Relaxed structures: YMnC2

Films of YMnC2 with (11-20) faces were cut to different thicknesses. Each has the bulk's composition, and bare surfaces. Indices refer to the conventional cell of the ordered crystal (P63/mmc). The in-plane lattice was held at the bulk's, and all atoms relaxed.

The (11-20) surface of YMnC2 (P63/mmc), 5.0 Å film, spin-polarized, relaxed in PBEsol:
24
Lattice="9.3939 0 0 0 5.8148 0 0 0 16.3573" pbc="T T F"
Y 0 2.907 6.417
Y 4.697 2.907 6.417
C 1.678 0.948 6.653
C 3.019 0.948 6.653
C 6.375 4.866 6.653
C 7.716 4.866 6.653
Mn 7.045 1.005 6.999
Mn 2.348 4.809 6.999
Y 0 0 8.179
Y 4.697 0 8.179
C 5.866 2.01 8.179
C 8.225 2.01 8.179
Mn 2.348 2.307 8.179
Mn 7.045 3.508 8.179
C 1.169 3.805 8.179
C 3.528 3.805 8.179
Mn 7.045 1.005 9.359
Mn 2.348 4.809 9.359
C 1.678 0.948 9.705
C 3.019 0.948 9.705
C 6.375 4.866 9.705
C 7.716 4.866 9.705
Y 0 2.907 9.94
Y 4.697 2.907 9.94

The (11-20) surface of YMnC2 (P63/mmc), 6.7 Å film, spin-polarized, relaxed in PBEsol:
32
Lattice="9.3939 0 0 0 5.8148 0 0 0 18.0359" pbc="T T F"
Y 0 2.907 6.46
Y 4.697 2.907 6.46
C 1.65 1.095 6.62
C 3.047 1.095 6.62
C 6.347 4.719 6.62
C 7.744 4.719 6.62
Mn 7.045 0.737 6.804
Mn 2.348 5.077 6.804
Y 0 0 8.102
Y 4.697 0 8.102
C 6.29 2.014 8.125
C 7.8 2.014 8.125
C 1.593 3.801 8.125
C 3.103 3.801 8.125
Mn 2.348 1.907 8.357
Mn 7.045 3.908 8.357
Mn 7.045 1.001 9.679
Mn 2.348 4.814 9.679
C 1.593 0.894 9.911
C 3.103 0.894 9.911
Y 0 2.907 9.934
Y 4.697 2.907 9.934
C 6.29 4.921 9.911
C 7.8 4.921 9.911
Mn 2.348 2.17 11.232
Mn 7.045 3.645 11.232
C 6.347 1.812 11.416
C 7.744 1.812 11.416
C 1.65 4.003 11.416
C 3.047 4.003 11.416
Y 0 0 11.576
Y 4.697 0 11.576

The (11-20) surface of YMnC2 (P63/mmc), 8.4 Å film, spin-polarized, relaxed in PBEsol (doubtful):
40
Lattice="9.3939 0 0 0 5.8148 0 0 0 19.7146" pbc="T T F"
Y 0 2.907 6.487
Y 4.697 2.907 6.487
C 1.654 1.116 6.608
C 3.043 1.116 6.608
C 6.35 4.699 6.608
C 7.74 4.699 6.608
Mn 7.045 0.721 6.862
Mn 2.348 5.093 6.862
Y 0 0 8.092
Y 4.697 0 8.092
C 6.294 1.991 8.177
C 7.797 1.991 8.177
C 1.597 3.824 8.177
C 3.1 3.824 8.177
Mn 2.348 1.93 8.384
Mn 7.045 3.885 8.384
C 1.601 0.863 9.857
C 3.096 0.863 9.857
Mn 7.045 1.05 9.857
Y 0 2.907 9.857
Y 4.697 2.907 9.857
Mn 2.348 4.765 9.857
C 6.298 4.952 9.857
C 7.793 4.952 9.857
Mn 2.348 1.93 11.331
Mn 7.045 3.885 11.331
C 6.294 1.991 11.537
C 7.797 1.991 11.537
C 1.597 3.824 11.537
C 3.1 3.824 11.537
Y 0 0 11.623
Y 4.697 0 11.623
Mn 7.045 0.721 12.853
Mn 2.348 5.093 12.853
C 1.654 1.116 13.106
C 3.043 1.116 13.106
C 6.35 4.699 13.106
C 7.74 4.699 13.106
Y 0 2.907 13.228
Y 4.697 2.907 13.228
